Relaxed surfaces of YRu2 (P63/mmc)

Miller indices refer to the conventional cell with roughly a = 5.3 Å, c = 8.8 Å. A slab's termination, or an adsorbate's site, needn't be the most stable one. Unless it was free, the lattice is the bulk crystal's, which may come from another functional.

A (10-10) slab (24 Ru and 12 Y atoms, net moment 8.1 μB), relaxed in r2SCAN:
36
Lattice="5.2232 0 0 0 8.9508 0 0 0 27.43" pbc="T T F"
Y 0 4.924 7.522
Y 0 8.502 7.522
Ru 2.612 6.713 7.767
Ru 1.232 2.238 8.565
Ru 3.991 2.238 8.565
Ru 2.612 4.527 8.954
Ru 2.612 8.899 8.954
Ru 1.192 6.713 9.86
Ru 4.031 6.713 9.86
Y 0 0.572 10.676
Y 0 3.903 10.676
Ru 2.612 2.238 10.753
Y 2.612 5.086 12.164
Ru 0 6.713 12.217
Y 2.612 8.34 12.164
Ru 1.333 2.238 12.95
Ru 3.89 2.238 12.95
Ru 0 0 13.715
Ru 0 4.475 13.715
Ru 1.333 6.713 14.48
Ru 3.89 6.713 14.48
Ru 0 2.238 15.213
Y 2.612 0.611 15.266
Y 2.612 3.865 15.266
Ru 2.612 6.713 16.677
Y 0 5.048 16.754
Y 0 8.378 16.754
Ru 1.192 2.238 17.57
Ru 4.031 2.238 17.57
Ru 2.612 0.052 18.476
Ru 2.612 4.423 18.476
Ru 1.232 6.713 18.865
Ru 3.991 6.713 18.865
Ru 2.612 2.238 19.663
Y 0 0.449 19.908
Y 0 4.026 19.908

A (0001) slab (32 Ru and 16 Y atoms, net moment 3.2 μB), relaxed in r2SCAN:
48
Lattice="5.2232 0 0 0 9.0468 0 0 0 33.2015" pbc="T T F"
Ru 0 0.016 8.059
Y 2.612 7.504 8.236
Y 0 3.18 8.394
Ru 0 7.394 9.809
Ru 1.388 0.815 9.863
Ru 3.835 0.815 9.863
Ru 1.348 5.313 9.926
Ru 3.875 5.313 9.926
Ru 2.612 3 9.995
Y 2.612 7.551 11.513
Y 0 3.018 11.567
Ru 0 0.002 12.079
Ru 2.612 4.514 12.194
Y 2.612 1.506 12.745
Y 0 6.03 12.721
Ru 1.333 8.271 14.335
Ru 3.89 8.271 14.335
Ru 0 1.553 14.352
Ru 1.278 3.759 14.384
Ru 3.945 3.759 14.384
Ru 2.612 6.082 14.375
Y 2.612 1.505 15.983
Y 0 6.035 15.99
Ru 0 0.004 16.56
Ru 2.612 4.52 16.641
Y 0 3.018 17.218
Y 2.612 7.535 17.212
Ru 1.333 0.764 18.818
Ru 3.89 0.764 18.818
Ru 2.612 2.97 18.85
Ru 0 7.488 18.827
Ru 1.278 5.299 18.867
Ru 3.945 5.299 18.867
Y 0 3.018 20.456
Y 2.612 7.541 20.48
Ru 0 0.009 21.007
Ru 2.612 4.521 21.123
Y 2.612 1.506 21.634
Y 0 6.019 21.689
Ru 0 1.523 23.207
Ru 1.224 3.708 23.338
Ru 4 3.708 23.338
Ru 1.264 8.257 23.275
Ru 3.959 8.257 23.275
Ru 2.612 6.177 23.393
Y 2.612 1.343 24.808
Y 0 6.067 24.966
Ru 2.612 4.507 25.142

A (10-12) slab (32 Ru and 16 Y atoms, net moment 7.7 μB), relaxed in r2SCAN:
48
Lattice="5.2232 0 0 0 12.7264 0 0 0 27.8261" pbc="T T F"
Y 0 3.915 7.775
Ru 1.323 1.197 8.245
Ru 3.901 1.197 8.245
Y 2.612 11.148 8.361
Ru 0 6.963 8.9
Ru 2.612 3.19 9.263
Ru 0 9.511 9.261
Y 2.612 7.903 9.599
Ru 0 12.217 9.596
Ru 1.328 5.264 10.164
Ru 3.895 5.264 10.164
Y 0 2.486 10.672
Y 2.612 0.522 10.878
Ru 1.352 10.503 11.201
Ru 3.871 10.503 11.201
Y 0 7.753 11.668
Ru 2.612 3.563 11.898
Ru 2.612 6.29 12.324
Ru 0 12.604 12.34
Ru 2.612 8.948 12.768
Y 0 4.759 12.939
Ru 1.316 1.981 13.397
Ru 3.907 1.981 13.397
Y 2.612 11.938 13.835
Y 0 10.028 13.991
Ru 1.295 7.258 14.429
Ru 3.928 7.258 14.429
Y 2.612 4.48 14.888
Ru 0 0.291 15.058
Ru 0 2.949 15.502
Ru 2.612 9.361 15.486
Ru 0 5.676 15.928
Y 2.612 1.486 16.159
Ru 1.259 11.462 16.625
Ru 3.964 11.462 16.625
Y 0 8.718 16.948
Y 2.612 6.753 17.154
Ru 1.284 3.975 17.662
Ru 3.939 3.975 17.662
Y 0 1.337 18.227
Ru 2.612 9.749 18.23
Ru 0 6.049 18.563
Ru 2.612 12.454 18.565
Ru 2.612 2.277 18.926
Y 0 10.818 19.465
Ru 1.289 8.042 19.581
Ru 3.934 8.042 19.581
Y 2.612 5.324 20.051

A (10-11) slab (48 Ru and 24 Y atoms, net moment 10.5 μB), relaxed in r2SCAN:
72
Lattice="10.3633 0 0 -2.6325 10.1092 0 0 0 27.4114" pbc="T T F"
Ru 3.906 1.011 7.897
Y 7.168 4.624 8.096
Y 6.033 9.784 8.102
Ru 1.531 0.389 8.341
Ru -0.158 5.325 8.267
Y 2.136 3.276 8.559
Y 0.81 8.252 8.589
Ru 5.891 0.059 9.306
Ru 5.218 2.633 9.286
Ru 4.576 5.183 9.411
Ru 4.08 7.733 9.382
Ru 7.656 2.054 9.725
Ru 6.467 7.181 9.696
Ru -0.004 1.383 9.913
Ru -0.728 3.727 9.913
Ru -1.375 6.446 9.943
Ru -1.949 8.862 9.937
Y 3.121 0.805 10.619
Y 1.785 5.838 10.569
Ru 3.893 3.712 11.263
Y 6.946 4.541 11.299
Ru 2.585 8.746 11.253
Y 5.678 9.595 11.305
Ru -0.009 8.068 11.634
Ru 1.244 3.053 11.677
Y 5.894 1.543 12.102
Ru 8.996 2.354 12.109
Y 4.58 6.606 12.108
Ru 7.685 7.414 12.134
Y 0.745 0.189 12.727
Y -0.602 5.248 12.721
Ru 2.493 4.673 13.33
Ru 3.155 2.143 13.369
Ru 1.847 7.191 13.359
Ru 1.192 9.728 13.374
Ru 5.082 4.034 13.722
Ru 3.798 9.074 13.69
Ru 8.358 0.855 14.043
Ru 7.689 3.379 14.037
Ru 7.033 5.916 14.052
Ru 6.387 8.434 14.082
Y 0.405 2.809 14.685
Y -0.881 7.859 14.691
Ru 2.516 0.644 15.302
Y 5.618 1.455 15.309
Ru 1.196 5.693 15.278
Y 4.3 6.501 15.303
Ru 7.636 10.054 15.734
Ru 8.889 5.039 15.777
Y 3.202 3.512 16.106
Y 1.934 8.566 16.112
Ru 4.987 9.395 16.148
Ru 6.295 4.361 16.159
Y 8.392 2.193 16.793
Y 7.095 7.269 16.843
Ru 1.153 1.615 17.498
Ru 0.466 4.246 17.475
Ru -0.108 6.661 17.469
Ru -0.755 9.38 17.498
Ru 3.857 0.944 17.687
Ru 2.413 5.926 17.715
Ru 4.8 5.375 18.029
Ru 4.304 7.925 18
Ru 6.295 0.365 18.126
Ru 5.621 2.939 18.106
Y 8.07 4.855 18.822
Y 6.744 9.831 18.852
Ru -0.381 2.609 19.071
Ru -1.325 7.782 19.145
Y 2.848 3.324 19.309
Y 1.712 8.483 19.315
Ru 7.606 1.987 19.514

A (10-13) slab (40 Ru and 20 Y atoms, net moment 9.8 μB), relaxed in r2SCAN with the first 18 atoms held:
60
Lattice="5.2232 0 0 2.6116 16.2563 0 0 0 27.5268" pbc="T T F"
Ru 3.888 14.356 11.584
Ru 6.558 14.356 11.584
Y 2.612 0.872 11.711
Ru 5.223 4.983 12.405
Ru 2.612 8.704 12.631
Ru 5.223 12.425 12.857
Y 5.223 0.28 13.552
Ru 1.335 3.053 13.678
Ru 3.888 3.053 13.678
Y 2.612 5.854 13.786
Ru 5.223 14.944 13.876
Y 5.223 7.779 13.967
Ru 3.947 10.58 14.075
Ru 6.5 10.58 14.075
Y 2.612 13.352 14.201
Ru 2.612 1.207 14.896
Ru 5.223 4.928 15.122
Ru 2.612 8.649 15.348
Ru 5.223 0.246 8.022
Ru 2.612 4.085 8.139
Y 5.223 7.961 8.431
Y 2.612 13.276 8.674
Ru 3.97 10.671 8.871
Ru 6.476 10.671 8.871
Y 5.223 15.472 8.902
Ru 1.387 1.981 9.139
Ru 3.836 1.981 9.139
Y 5.223 4.564 9.085
Ru 2.612 6.33 9.065
Ru 2.612 8.798 9.85
Ru 5.223 12.581 10.143
Ru 2.612 16.159 10.412
Y 2.612 4.074 11.085
Ru 1.242 6.844 11.178
Ru 3.981 6.844 11.178
Y 5.223 9.61 11.315
Ru 5.223 2.482 11.433
Y 2.612 11.562 11.474
Y 5.223 12.744 16.038
Ru 3.901 15.508 16.246
Ru 6.546 15.508 16.246
Y 5.223 2.08 16.255
Ru 2.612 11.141 16.271
Y 2.612 4.03 16.436
Ru 1.36 6.788 16.59
Ru 3.863 6.788 16.59
Y 5.223 9.575 16.663
Ru 2.612 13.721 17.45
Ru 2.612 1.044 17.612
Ru 5.223 4.862 17.907
Y 2.612 8.991 18.596
Ru 3.845 11.613 18.571
Ru 6.602 11.613 18.571
Ru 5.223 7.406 18.719
Y 5.223 14.208 18.84
Ru 1.356 2.968 18.87
Ru 3.867 2.968 18.87
Y 5.223 0.39 18.993
Y 2.612 5.672 19.316
Ru 5.223 9.771 19.602

A (11-22) slab (40 Ru and 20 Y atoms, net moment 10.6 μB), relaxed in r2SCAN:
60
Lattice="9.0468 0 0 0 10.3633 0 0 0 26.5781" pbc="T T F"
Ru 1.449 5.958 7.919
Y 7.479 2.112 8.349
Y 6.29 7.227 8.309
Ru 3.692 5.371 8.766
Ru 0.586 0 8.862
Y 1.687 3.116 8.928
Ru 8.381 5.112 8.943
Ru 0.134 7.811 8.89
Y 3.031 8.38 8.937
Ru 5.26 0.233 8.967
Ru 4.628 2.689 8.967
Ru 6.04 4.596 9.74
Ru 7.42 9.733 9.793
Y 3.004 0.752 10.805
Y 1.603 5.932 10.797
Ru 0.023 1.327 10.942
Ru 4.604 6.538 10.942
Ru 5.273 8.998 10.936
Ru 8.368 3.814 10.985
Ru 0.816 9.053 11.047
Ru 3.773 3.818 11.081
Y 6.061 1.782 11.324
Y 7.591 6.948 11.302
Ru 1.569 3.185 12.158
Ru 2.958 8.39 12.152
Y 6.023 4.58 12.918
Y 7.552 9.725 12.929
Ru 3.766 2.542 13.303
Ru 8.242 2.492 13.303
Ru 0 5.098 13.289
Ru 0.805 7.705 13.275
Ru 5.281 7.654 13.275
Ru 4.523 10.28 13.289
Y 1.494 0.471 13.649
Y 3.024 5.616 13.66
Ru 6.089 1.807 14.426
Ru 7.478 7.012 14.42
Y 1.456 3.248 15.276
Y 2.986 8.415 15.254
Ru 8.231 1.143 15.531
Ru 5.274 6.378 15.497
Ru 3.774 1.199 15.642
Ru 4.443 3.658 15.637
Ru 0.679 6.383 15.593
Ru 9.024 8.87 15.636
Y 7.444 4.265 15.781
Y 6.042 9.445 15.773
Ru 1.627 0.464 16.785
Ru 3.007 5.6 16.838
Y 6.016 1.816 17.641
Ru 0.666 5.084 17.635
Ru 4.419 7.508 17.611
Ru 3.786 9.963 17.611
Ru 8.913 2.386 17.689
Y 7.36 7.08 17.65
Ru 8.461 10.197 17.716
Ru 5.355 4.825 17.812
Y 1.568 8.085 18.229
Y 2.757 2.97 18.269
Ru 7.598 4.239 18.659

A (21-30) slab (48 Ru and 24 Y atoms, net moment 9.8 μB), relaxed in r2SCAN:
72
Lattice="8.9508 0 0 0 13.8192 0 0 0 24.9882" pbc="T T F"
Ru 6.713 6.271 7.764
Y 4.897 13.093 7.788
Y 8.529 13.093 7.788
Ru 2.238 4.339 8.13
Ru 2.238 11.399 8.086
Ru 6.713 1.335 8.454
Ru 6.713 8.549 8.522
Ru 4.484 10.052 8.536
Ru 8.942 10.052 8.536
Y 0.514 7.017 8.577
Y 3.961 7.017 8.577
Ru 2.238 13.624 8.947
Y 5.009 3.738 8.978
Y 8.417 3.738 8.978
Ru 6.713 10.938 9.371
Ru 2.238 2.27 9.456
Ru 2.238 9.397 9.592
Ru 0.013 0.966 10.077
Ru 4.463 0.966 10.077
Ru 6.713 6.302 10.119
Ru 6.713 13.281 10.281
Ru 2.238 5.054 10.359
Y 0.6 11.83 10.701
Y 3.875 11.83 10.701
Ru 6.713 1.968 11.006
Y 5.091 8.851 11.084
Y 8.335 8.851 11.084
Ru 2.238 7.476 11.263
Ru 0.002 5.904 11.388
Ru 4.474 5.904 11.388
Ru 2.238 0.5 11.486
Ru 6.713 4.377 11.703
Ru 6.713 11.355 11.947
Y 0.608 2.988 12.059
Y 3.868 2.988 12.059
Ru 2.238 9.796 12.238
Ru 6.713 6.985 12.751
Y 5.083 13.793 12.929
Y 8.343 13.793 12.929
Ru 2.238 5.425 13.041
Ru 2.238 12.403 13.285
Ru 6.713 2.461 13.503
Ru 4.477 10.877 13.6
Ru 8.949 10.877 13.6
Ru 6.713 9.304 13.725
Y 0.616 7.93 13.904
Y 3.86 7.93 13.904
Ru 2.238 0.993 13.982
Y 5.075 4.951 14.287
Y 8.351 4.951 14.287
Ru 6.713 11.727 14.629
Ru 2.238 3.499 14.707
Ru 4.488 1.995 14.912
Ru 8.938 1.995 14.912
Ru 2.238 10.478 14.869
Ru 6.713 7.383 15.396
Ru 6.713 0.692 15.532
Ru 2.238 5.843 15.617
Ru 6.713 3.156 16.041
Y 0.534 13.043 16.011
Y 3.941 13.043 16.011
Y 4.989 9.764 16.411
Y 8.437 9.764 16.411
Ru 2.238 1.627 16.534
Ru 0.009 6.729 16.452
Ru 4.466 6.729 16.452
Ru 2.238 8.231 16.467
Ru 6.713 5.381 16.902
Ru 6.713 12.441 16.858
Y 0.422 3.688 17.2
Y 4.054 3.688 17.2
Ru 2.238 10.509 17.224
